Relaxed structures: Im-3m V(110) on Im-3m Cr(110)

2 cells of V(110) on 1 of Cr(110), with [001] along [001]; the film is strained by −0.9% and −0.9% in the plane and +1.4% along its normal. The learned potential PET-MAD placed the film on the substrate, for up to three pairs of terminations. DFT then relaxed up to 6 Å on each side of the interface, with the rest of the substrate held and the rest of the film rigid, and the same atoms of each slab alone.

The interface (Cr12V12), relaxed in r2SCAN+rVV10:
24
Lattice="2.9508 0 0 0 4.173 0 0 0 38.4" pbc="T T F"
Cr 1.475 0 7.684
Cr 0 2.087 7.684
Cr 0 0 9.77
Cr 1.475 2.087 9.77
Cr 1.475 0 11.857
Cr 0 2.087 11.857
Cr 2.95 0.001 13.942
Cr 1.474 2.087 13.943
Cr 1.474 0.002 16.022
Cr 2.949 2.088 16.025
Cr 2.948 0.002 18.101
Cr 1.473 2.089 18.096
V 1.471 0.004 20.217
V 2.947 2.09 20.258
V 2.945 0.005 22.349
V 1.47 2.092 22.337
V 1.47 0.007 24.446
V 2.946 2.094 24.465
V 2.946 0.008 26.558
V 1.471 2.094 26.558
V 1.466 0.005 28.712
V 2.941 2.091 28.712
V 2.935 0.001 30.709
V 1.46 2.087 30.709

The strained slab of Im-3m V(110) alone (V12), relaxed in r2SCAN+rVV10:
12
Lattice="2.9508 0 0 0 4.173 0 0 0 24" pbc="T T F"
V 1.475 0.009 6.764
V 2.95 2.096 6.764
V 0.001 0.01 8.785
V 1.476 2.096 8.785
V 1.477 0.01 10.873
V 0.001 2.096 10.873
V 0.001 0.01 13.056
V 1.476 2.096 13.056
V 1.471 0.007 15.21
V 2.947 2.093 15.21
V 2.941 0.003 17.206
V 1.465 2.09 17.206
